Relaxed surfaces of Na2Th8N18C5 (R-3m)

Miller indices refer to the conventional cell with roughly a = 4.0 Å, c = 118.3 Å. A slab's termination, or an adsorbate's site, needn't be the most stable one. Unless it was free, the lattice is the bulk crystal's, which may come from another functional.

A (0001) slab (10 C, 36 N, 4 Na and 16 Th atoms), relaxed in r2SCAN with the first 34 atoms held:
66
Lattice="3.9787 0 0 -1.9893 3.4456 0 0 0 91.4135" pbc="T T F"
C 0 2.297 26.259
N 0 2.297 27.487
Th 1.989 1.149 28.985
N 0 0 29.569
N 1.989 1.149 31.343
Th 0 0 31.926
N 0 2.297 33.425
C 0 2.297 34.653
N 0 2.297 35.881
Th 1.989 1.149 37.38
N 0 0 37.964
N 1.989 1.149 39.737
Th 0 0 40.321
N 0 2.297 41.827
C 0 2.297 43.063
N 0 2.297 44.288
Na 1.989 1.149 44.707
Na 0 2.297 46.706
N 1.989 1.149 47.125
C 1.989 1.149 48.351
N 1.989 1.149 49.586
Th 0 0 51.092
N 0 2.297 51.676
N 0 0 53.45
Th 0 2.297 54.033
N 1.989 1.149 55.532
C 1.989 1.149 56.76
N 1.989 1.149 57.989
Th 0 0 59.487
N 0 2.297 60.071
N 0 0 61.845
Th 0 2.297 62.428
N 1.989 1.149 63.926
C 1.989 1.149 65.155
Na 0 0 7.866
N 0 2.297 8.223
C 0 2.297 9.45
N 0 2.297 10.688
Th 1.989 1.149 12.196
N 0 0 12.78
N 1.989 1.149 14.551
Th 0 0 15.134
N 0 2.297 16.634
C 0 2.297 17.863
N 0 2.297 19.092
Th 1.989 1.149 20.591
N 0 0 21.175
N 1.989 1.149 22.946
Th 0 0 23.53
N 0 2.297 25.03
N 1.989 1.149 66.384
Th 0 0 67.883
N 0 2.297 68.467
N 0 0 70.238
Th 0 2.297 70.822
N 1.989 1.149 72.322
C 1.989 1.149 73.551
N 1.989 1.149 74.78
Th 0 0 76.279
N 0 2.297 76.863
N 0 0 78.634
Th 0 2.297 79.217
N 1.989 1.149 80.725
C 1.989 1.149 81.963
N 1.989 1.149 83.191
Na 0 0 83.548
